Relaxed structures: F-43m ZnSe(110) on I4/m Ba2CaWO6(001)

3 cells of ZnSe(110) on 2 of Ba2CaWO6(001), with [001] along [100]; the film is strained by +5.0% and −1.0% in the plane and −1.8% along its normal. The learned potential PET-MAD placed the film on the substrate, for up to three pairs of terminations. DFT then relaxed up to 6 Å on each side of the interface, with the rest of the substrate held and the rest of the film rigid, and the same atoms of each slab alone.

The interface (20 Ba, 10 Ca, 60 O, 30 Se, 10 W and 30 Zn atoms), relaxed in r2SCAN+rVV10:
160
Lattice="5.9248 0 0 0 11.8495 0 0 0 53.76" pbc="T T F"
Ca 2.965 2.96 7.302
Ca 2.965 8.885 7.302
O 1.341 1.306 7.472
O 4.62 1.337 7.482
O 1.31 4.583 7.488
O 4.59 4.616 7.489
O 1.341 7.23 7.472
O 4.62 7.261 7.482
O 1.31 10.508 7.488
O 4.59 10.54 7.489
W 0.003 0 7.69
W 0.003 5.924 7.69
O 0.006 0.006 9.496
Ba 2.967 0 9.467
Ba 0.004 2.962 9.464
O 0.006 5.931 9.496
Ba 2.967 5.925 9.467
Ba 0.004 8.887 9.464
O 2.962 2.955 9.654
O 2.962 8.88 9.654
O 4.269 1.552 11.619
O 1.556 1.654 11.617
W 2.962 2.96 11.59
O 4.37 4.267 11.609
O 1.655 4.366 11.612
O 4.269 7.476 11.619
O 1.556 7.578 11.617
W 2.962 8.885 11.59
O 4.37 10.191 11.609
O 1.655 10.291 11.612
Ca 0 5.922 11.696
Ca 0 11.847 11.696
O 2.962 2.962 13.538
O 2.962 8.887 13.538
Ba 2.962 0 13.713
Ba 0 2.962 13.713
Ba 2.962 5.925 13.713
Ba 0 8.887 13.713
O 0 0 13.887
O 0 5.925 13.887
W 0 0 15.808
O 1.396 1.32 15.808
O 4.605 1.396 15.808
Ca 2.962 2.962 15.808
O 1.32 4.529 15.808
O 4.529 4.605 15.808
W 0 5.925 15.808
O 1.396 7.245 15.808
O 4.605 7.321 15.808
Ca 2.962 8.887 15.808
O 1.32 10.453 15.808
O 4.529 10.53 15.808
O 0 0 17.729
O 0 5.925 17.729
Ba 2.962 0 17.904
Ba 0 2.962 17.904
Ba 2.962 5.925 17.904
Ba 0 8.887 17.904
O 2.962 2.962 18.078
O 2.962 8.887 18.078
Ca 0 0 19.999
O 1.566 1.643 19.999
O 4.282 1.566 19.999
W 2.962 2.962 19.999
O 4.359 4.282 19.999
O 1.643 4.359 19.999
Ca 0 5.925 19.999
O 4.282 7.491 19.999
O 1.566 7.567 19.999
W 2.962 8.887 19.999
O 4.359 10.207 19.999
O 1.643 10.283 19.999
O 2.995 2.993 21.923
O 2.993 8.856 21.927
Ba 2.965 -0.001 22.012
Ba 5.919 2.984 22.072
Ba 2.958 5.919 22.095
Ba 5.914 8.866 22.078
O 5.77 0.004 22.186
O 5.793 5.954 22.337
O 1.379 1.339 23.935
O 1.316 10.457 23.958
W 5.918 0.011 24.091
O 1.283 4.491 24.115
O 4.592 1.413 24.187
Ca 2.931 2.961 24.242
O 1.406 7.249 24.166
Ca 2.937 8.904 24.247
O 4.536 10.511 24.184
W 0 5.929 24.296
O 4.47 4.637 24.389
O 4.592 7.333 24.439
Ba 2.881 0.012 25.918
O 0.205 0.011 25.953
O 0.263 5.862 26.136
Ba 0.027 2.841 26.2
Ba 2.94 5.954 26.208
Ba 0.02 9.09 26.219
O 2.553 2.588 26.623
O 2.553 9.272 26.626
Zn 2.966 2.177 28.474
Zn 2.968 9.673 28.478
Se 4.254 11.845 28.721
Se 4.474 4.053 28.833
Se 4.477 7.788 28.824
Zn 3.329 5.922 29.674
Se 1.439 1.94 30.514
Se 1.438 9.895 30.514
Zn 5.806 11.844 30.567
Zn 5.903 3.833 30.778
Zn 5.903 8.001 30.775
Se 1.325 5.918 30.856
Zn 2.855 1.917 32.559
Zn 2.855 9.915 32.559
Se 4.394 11.841 32.611
Se 4.35 3.903 32.673
Zn 2.951 5.916 32.73
Se 4.351 7.929 32.67
Se 1.411 1.965 34.589
Zn 5.862 3.94 34.589
Se 1.411 5.915 34.589
Zn 5.862 7.89 34.589
Se 1.411 9.864 34.589
Zn 5.862 11.84 34.589
Zn 2.9 1.965 36.55
Se 4.373 3.94 36.549
Zn 2.9 5.915 36.55
Se 4.373 7.89 36.549
Zn 2.9 9.865 36.55
Se 4.373 11.839 36.549
Se 1.411 1.965 38.51
Zn 5.862 3.94 38.51
Se 1.411 5.915 38.51
Zn 5.862 7.89 38.51
Se 1.411 9.864 38.51
Zn 5.862 11.84 38.51
Zn 2.9 1.965 40.471
Se 4.373 3.94 40.47
Zn 2.9 5.915 40.471
Se 4.373 7.89 40.47
Zn 2.9 9.865 40.471
Se 4.373 11.839 40.47
Se 1.426 1.97 42.44
Zn 5.871 3.945 42.404
Se 1.426 5.92 42.44
Zn 5.871 7.895 42.404
Se 1.426 9.869 42.44
Zn 5.871 11.845 42.404
Se 4.367 3.948 44.374
Se 4.367 7.898 44.374
Se 4.367 11.847 44.374
Zn 2.89 1.974 44.462
Zn 2.89 5.923 44.462
Zn 2.89 9.873 44.462
Zn 0.348 3.948 45.83
Zn 0.348 7.898 45.83
Zn 0.348 11.848 45.83
Se 1.507 1.973 46.463
Se 1.507 5.923 46.463
Se 1.507 9.873 46.463

The strained slab of F-43m ZnSe(110) alone (30 Se and 30 Zn atoms), relaxed in r2SCAN+rVV10:
60
Lattice="5.9248 0 0 0 11.8495 0 0 0 32" pbc="T T F"
Se 4.471 3.943 7.067
Se 4.469 7.893 7.067
Se 4.471 11.843 7.066
Zn 3.314 1.969 7.701
Zn 3.313 5.918 7.701
Zn 3.313 9.869 7.701
Zn 5.854 3.942 9.069
Zn 5.853 7.893 9.069
Zn 5.854 11.842 9.068
Se 1.406 1.967 9.157
Se 1.405 5.917 9.158
Se 1.405 9.866 9.156
Zn 2.909 1.964 11.126
Se 4.389 3.939 11.09
Zn 2.909 5.914 11.126
Se 4.388 7.888 11.089
Zn 2.908 9.864 11.126
Se 4.389 11.838 11.089
Se 1.408 1.959 13.06
Zn 5.86 3.934 13.06
Se 1.408 5.909 13.06
Zn 5.86 7.884 13.06
Se 1.408 9.859 13.06
Zn 5.86 11.834 13.06
Zn 2.897 1.959 15.021
Se 4.371 3.934 15.02
Zn 2.897 5.909 15.021
Se 4.371 7.884 15.02
Zn 2.897 9.859 15.021
Se 4.371 11.834 15.02
Se 1.408 1.959 16.981
Zn 5.86 3.934 16.981
Se 1.408 5.909 16.981
Zn 5.86 7.884 16.981
Se 1.408 9.859 16.981
Zn 5.86 11.834 16.981
Zn 2.897 1.959 18.942
Se 4.371 3.934 18.941
Zn 2.897 5.909 18.942
Se 4.371 7.884 18.941
Zn 2.897 9.859 18.942
Se 4.371 11.834 18.941
Se 1.423 1.964 20.911
Zn 5.868 3.94 20.875
Se 1.423 5.914 20.911
Zn 5.868 7.889 20.875
Se 1.423 9.864 20.911
Zn 5.868 11.839 20.875
Se 4.365 3.942 22.845
Se 4.365 7.892 22.845
Se 4.365 11.842 22.845
Zn 2.888 1.968 22.933
Zn 2.888 5.918 22.933
Zn 2.888 9.868 22.933
Zn 0.346 3.943 24.301
Zn 0.346 7.893 24.301
Zn 0.346 11.842 24.301
Se 1.504 1.967 24.934
Se 1.504 5.917 24.934
Se 1.504 9.867 24.934

The interface (20 Ba, 10 Ca, 60 O, 30 Se, 10 W and 30 Zn atoms), relaxed in r2SCAN+rVV10:
160
Lattice="5.9248 0 0 0 11.8495 0 0 0 53.76" pbc="T T F"
O 0.256 5.586 7.054
O 0.256 11.511 7.054
Ba 5.882 3.109 7.344
Ba 5.882 9.034 7.344
O 2.94 3.073 7.406
Ba 2.755 5.875 7.355
O 2.94 8.998 7.406
Ba 2.755 11.8 7.355
Ca 5.881 0.01 9.281
O 4.086 1.411 9.258
O 1.399 1.8 9.274
W 2.94 2.955 9.32
Ca 5.881 5.935 9.281
O 4.086 7.336 9.258
O 1.399 7.724 9.274
W 2.94 8.879 9.32
O 4.487 4.112 9.386
O 1.785 4.493 9.44
O 4.487 10.037 9.386
O 1.785 10.418 9.44
O 2.956 2.867 11.25
O 2.956 8.792 11.25
Ba 2.966 0.006 11.475
Ba 0.012 2.97 11.467
Ba 2.966 5.931 11.475
Ba 0.012 8.895 11.467
O 5.916 0.013 11.612
O 5.916 5.938 11.612
W 0 0 13.531
O 1.396 1.32 13.531
O 4.605 1.396 13.531
Ca 2.962 2.962 13.531
O 1.32 4.529 13.531
O 4.529 4.605 13.531
W 0 5.925 13.531
O 1.396 7.245 13.531
O 4.605 7.321 13.531
Ca 2.962 8.887 13.531
O 1.32 10.453 13.531
O 4.529 10.53 13.531
O 0 0 15.452
O 0 5.925 15.452
Ba 2.962 0 15.626
Ba 0 2.962 15.626
Ba 2.962 5.925 15.626
Ba 0 8.887 15.626
O 2.962 2.962 15.801
O 2.962 8.887 15.801
Ca 0 0 17.722
O 1.566 1.643 17.722
O 4.282 1.566 17.722
W 2.962 2.962 17.722
O 4.359 4.282 17.722
O 1.643 4.359 17.722
Ca 0 5.925 17.722
O 4.282 7.491 17.722
O 1.566 7.567 17.722
W 2.962 8.887 17.722
O 4.359 10.207 17.722
O 1.643 10.283 17.722
O 2.962 2.962 19.643
O 2.962 8.887 19.643
Ba 2.962 0 19.817
Ba 0 2.962 19.817
Ba 2.962 5.925 19.817
Ba 0 8.887 19.817
O 0 0 19.991
O 0 5.925 19.991
O 4.51 4.58 21.781
O 4.549 7.309 21.784
W 5.913 0 21.929
O 1.368 1.355 21.93
O 4.565 1.372 21.894
Ca 2.95 2.971 21.886
W 5.846 5.926 21.923
Ca 2.95 8.879 21.887
O 1.336 10.463 21.928
O 4.53 10.512 21.899
O 1.297 4.56 21.981
O 1.328 7.259 21.978
O 5.914 0.001 23.83
Ba 2.832 5.921 23.85
Ba 5.912 2.878 23.933
O 5.65 5.926 23.858
Ba 5.91 8.967 23.929
Ba 2.995 0 23.999
O 3.323 3.282 24.144
O 3.321 8.561 24.144
O 1.537 4.255 25.65
O 1.533 7.596 25.651
O 4.266 1.627 25.82
O 4.269 10.217 25.816
O 1.599 1.58 25.87
W 2.869 2.88 25.913
W 2.868 8.967 25.912
O 1.601 10.271 25.867
Ca 0.259 5.924 26.231
Ca 5.86 11.847 26.375
O 3.601 3.815 27.276
O 3.599 8.032 27.275
Se 5.871 1.922 28.914
Se 5.87 9.925 28.913
Se 5.758 5.924 29.041
Zn 4.415 3.88 29.062
Zn 4.415 7.967 29.06
Zn 4.688 11.848 29.653
Zn 1.329 2.015 30.911
Se 2.821 3.943 30.917
Zn 1.363 5.924 30.923
Se 2.821 7.904 30.917
Zn 1.328 9.832 30.911
Se 2.764 11.848 31.019
Se 5.779 1.981 32.898
Zn 4.3 3.956 32.889
Se 5.787 5.924 32.896
Zn 4.299 7.891 32.889
Se 5.78 9.867 32.898
Zn 4.322 11.848 32.946
Zn 1.34 1.974 34.856
Se 2.813 3.949 34.856
Zn 1.34 5.924 34.856
Se 2.813 7.898 34.856
Zn 1.34 9.873 34.856
Se 2.813 11.848 34.856
Zn 4.302 -0.001 36.817
Se 5.776 1.974 36.816
Zn 4.302 3.949 36.817
Se 5.776 5.923 36.816
Zn 4.302 7.899 36.817
Se 5.776 9.873 36.816
Zn 1.34 1.974 38.777
Se 2.813 3.949 38.777
Zn 1.34 5.924 38.777
Se 2.813 7.898 38.777
Zn 1.34 9.873 38.777
Se 2.813 11.848 38.777
Zn 4.302 -0.001 40.738
Se 5.776 1.974 40.737
Zn 4.302 3.949 40.738
Se 5.776 5.923 40.737
Zn 4.302 7.899 40.738
Se 5.776 9.873 40.737
Se 2.828 0.004 42.707
Zn 1.348 1.979 42.671
Se 2.828 3.953 42.707
Zn 1.348 5.929 42.671
Se 2.828 7.903 42.707
Zn 1.348 9.879 42.671
Se 5.77 1.982 44.641
Se 5.77 5.931 44.641
Se 5.77 9.881 44.641
Zn 4.293 0.007 44.729
Zn 4.293 3.957 44.729
Zn 4.293 7.907 44.729
Zn 1.751 1.982 46.097
Zn 1.751 5.932 46.097
Zn 1.751 9.882 46.097
Se 2.909 0.007 46.73
Se 2.909 3.957 46.73
Se 2.909 7.907 46.73
